Relaxed crystal structures

Nb3O7F (Cmmm), relaxed in r2SCAN+rVV10:
{"group": "Cmmm", "cell": {"a": 6.444, "b": 10.699, "c": 3.835}, "sites": [["Nb", "2a", 0, 0, 0], ["Nb", "4i", 0, 0.3018, 0], ["O", "2d", 0, 0, 0.5], ["O", "4j", 0, 0.3155, 0.5], ["O", "8p", 0.1913, 0.1461, 0], ["F", "2b", 0.5, 0, 0]]}

NbO2F (P3121), relaxed in r2SCAN+rVV10:
{"group": "P3_121", "cell": {"a": 5.551, "c": 6.704}, "sites": [["Nb", "3a", 0.3679, 0, "1/3"], ["F", "3b", 0.8532, 0, "5/6"], ["O", "6c", 0.3482, 0.492, 0.8169]]}

CuNbF8 (C2/m), relaxed in r2SCAN+rVV10:
{"group": "C2/m", "cell": {"a": 7.197, "b": 7.031, "c": 11.396, "beta": 97.83}, "sites": [["Cu", "4e", 0.25, 0.25, 0], ["Nb", "4i", 0.3128, 0, 0.2983], ["F", "4g", 0, 0.3164, 0], ["F", "4i", 0.1776, 0, 0.9604], ["F", "8j", 0.2703, 0.1937, 0.162], ["F", "8j", 0.3461, 0.1973, 0.4042], ["F", "4i", 0.5577, 0, 0.2618], ["F", "4i", 0.0515, 0, 0.2804]]}

CuNbF8 (P-1), relaxed in r2SCAN+rVV10:
{"group": "P-1", "cell": {"a": 5.581, "b": 5.08, "c": 5.421, "alpha": 91.51, "beta": 123.22, "gamma": 85.08}, "sites": [["Cu", "1a", 0, 0, 0], ["Nb", "1e", 0.5, 0.5, 0], ["F", "2i", 0.2967, 0.3231, 0.1249], ["F", "2i", 0.2201, 0.8157, 0.8767], ["F", "2i", 0.2134, 0.8435, 0.3382], ["F", "2i", 0.7267, 0.6405, 0.3704]]}

CuNbF8 (Cmmm), relaxed in r2SCAN+rVV10:
{"group": "Cmmm", "cell": {"a": 5.496, "b": 7.783, "c": 5.638}, "sites": [["Cu", "2a", 0, 0, 0], ["Nb", "2c", 0.5, 0, 0.5], ["F", "4i", 0, 0.2306, 0], ["F", "4j", 0, 0.2608, 0.5], ["F", "8o", 0.2537, 0, 0.2572]]}

NiNbF8 (P-1), relaxed in r2SCAN+rVV10:
{"group": "P-1", "cell": {"a": 4.956, "b": 4.905, "c": 11.035, "alpha": 90.45, "beta": 106.4, "gamma": 89.85}, "sites": [["Ni", "1c", 0, 0.5, 0], ["Ni", "1d", 0.5, 0, 0], ["Nb", "2i", 0.4224, 0.2434, 0.3172], ["F", "2i", 0.6677, 0.33, 0.9632], ["F", "2i", 0.1496, 0.1936, 0.9551], ["F", "2i", 0.0801, 0.3887, 0.1606], ["F", "2i", 0.5611, 0.1058, 0.1761], ["F", "2i", 0.2295, 0.4159, 0.4166], ["F", "2i", 0.7087, 0.0882, 0.4394], ["F", "2i", 0.5979, 0.5651, 0.2926], ["F", "2i", 0.1764, 0.9485, 0.285]]}

CuNbF8 (P-1), relaxed in r2SCAN+rVV10:
{"group": "P-1", "cell": {"a": 5.015, "b": 4.962, "c": 10.909, "alpha": 90.3, "beta": 104.51, "gamma": 89.5}, "sites": [["Cu", "1c", 0, 0.5, 0], ["Cu", "1d", 0.5, 0, 0], ["Nb", "2i", 0.4028, 0.2484, 0.3171], ["F", "2i", 0.6685, 0.3162, 0.9676], ["F", "2i", 0.1638, 0.185, 0.956], ["F", "2i", 0.0895, 0.3929, 0.1705], ["F", "2i", 0.5528, 0.1011, 0.1703], ["F", "2i", 0.2322, 0.4123, 0.4286], ["F", "2i", 0.693, 0.0866, 0.43], ["F", "2i", 0.5959, 0.5502, 0.2881], ["F", "2i", 0.1828, 0.9428, 0.2878]]}

TlNbF8 (P-1), relaxed in r2SCAN+rVV10:
{"group": "P-1", "cell": {"a": 5.924, "b": 5.256, "c": 11.508, "alpha": 91.66, "beta": 108.2, "gamma": 89.55}, "sites": [["Tl", "1c", 0, 0.5, 0], ["Tl", "1d", 0.5, 0, 0], ["Nb", "2i", 0.4052, 0.2444, 0.3265], ["F", "2i", 0.6518, 0.3465, 0.9642], ["F", "2i", 0.1464, 0.1532, 0.9463], ["F", "2i", 0.1189, 0.3716, 0.1873], ["F", "2i", 0.5291, 0.1195, 0.1873], ["F", "2i", 0.2653, 0.3874, 0.4347], ["F", "2i", 0.6648, 0.1042, 0.4392], ["F", "2i", 0.5509, 0.5417, 0.3016], ["F", "2i", 0.2285, 0.9439, 0.2894]]}

CuNbF8 (P21), relaxed in r2SCAN+rVV10:
{"group": "P2_1", "cell": {"a": 4.992, "b": 4.965, "c": 10.76, "beta": 104.71}, "sites": [["Cu", "2a", 0.7514, 0.5, 0.0003], ["Nb", "2a", 0.1543, 0.2452, 0.3207], ["F", "2a", 0.4154, 0.3151, 0.96], ["F", "2a", 0.9132, 0.1836, 0.9597], ["F", "2a", 0.834, 0.3906, 0.1733], ["F", "2a", 0.3115, 0.1089, 0.1721], ["F", "2a", 0.9781, 0.3991, 0.4335], ["F", "2a", 0.4494, 0.0843, 0.4334], ["F", "2a", 0.345, 0.552, 0.2929], ["F", "2a", 0.9359, 0.9369, 0.2871]]}

CuNbF8 (P21/c), relaxed in r2SCAN+rVV10:
{"group": "P2_1/c", "cell": {"a": 10.63, "b": 5, "c": 10.286, "beta": 100.99}, "sites": [["Cu", "4e", -0.0014, 0.0872, 0.1327], ["Nb", "4e", 0.3196, 0.8661, 0.3315], ["F", "4e", 0.0348, 0.2246, 0.9734], ["F", "4e", 0.0408, 0.4126, 0.2201], ["F", "4e", 0.1707, 0.9822, 0.1827], ["F", "4e", 0.1732, 0.7013, 0.4125], ["F", "4e", 0.4306, 1.0373, 0.2428], ["F", "4e", 0.4344, 0.7403, 0.4748], ["F", "4e", 0.2748, 0.1706, 0.4162], ["F", "4e", 0.3029, 0.5577, 0.2284]]}

CuNbF8 (P2/c), relaxed in r2SCAN+rVV10:
{"group": "P2/c", "cell": {"a": 4.601, "b": 11.192, "c": 4.913, "beta": 89.99}, "sites": [["Cu", "2e", 0, 0.0677, 0.25], ["Nb", "2f", 0.5, 0.3245, 0.25], ["F", "4g", 0.2199, 0.053, 0.9252], ["F", "4g", 0.2509, 0.1848, 0.3966], ["F", "4g", 0.2545, 0.4314, 0.4158], ["F", "4g", 0.7245, 0.2972, 0.5588]]}

NiNbF8 (P2/c), relaxed in r2SCAN+rVV10:
{"group": "P2/n", "cell": {"a": 9.179, "b": 11.205, "c": 4.921, "beta": 89.82}, "sites": [["Ni", "2e", 0.25, 0.0699, 0.25], ["Ni", "2f", 0.75, 0.0653, 0.25], ["Nb", "4g", 0.5022, 0.3247, 0.2378], ["F", "4g", 0.3572, 0.0624, 0.9482], ["F", "4g", 0.1415, 0.9567, 0.0952], ["F", "4g", 0.3681, 0.1817, 0.3971], ["F", "4g", 0.6194, 0.1867, 0.1028], ["F", "4g", 0.3796, 0.4295, 0.4145], ["F", "4g", 0.626, 0.4332, 0.0819], ["F", "4g", 0.6022, 0.2921, 0.5596], ["F", "4g", 0.3794, 0.3016, 0.9446]]}

CuNbF8 (P2/c), relaxed in r2SCAN:
{"group": "P2/c", "cell": {"a": 4.692, "b": 11.356, "c": 4.991, "beta": 89.94}, "sites": [["Cu", "2e", 0, 0.0664, 0.25], ["Nb", "2f", 0.5, 0.3195, 0.25], ["F", "4g", 0.2139, 0.0521, 0.9274], ["F", "4g", 0.2494, 0.1822, 0.3906], ["F", "4g", 0.2589, 0.4258, 0.4094], ["F", "4g", 0.7158, 0.2931, 0.5568]]}
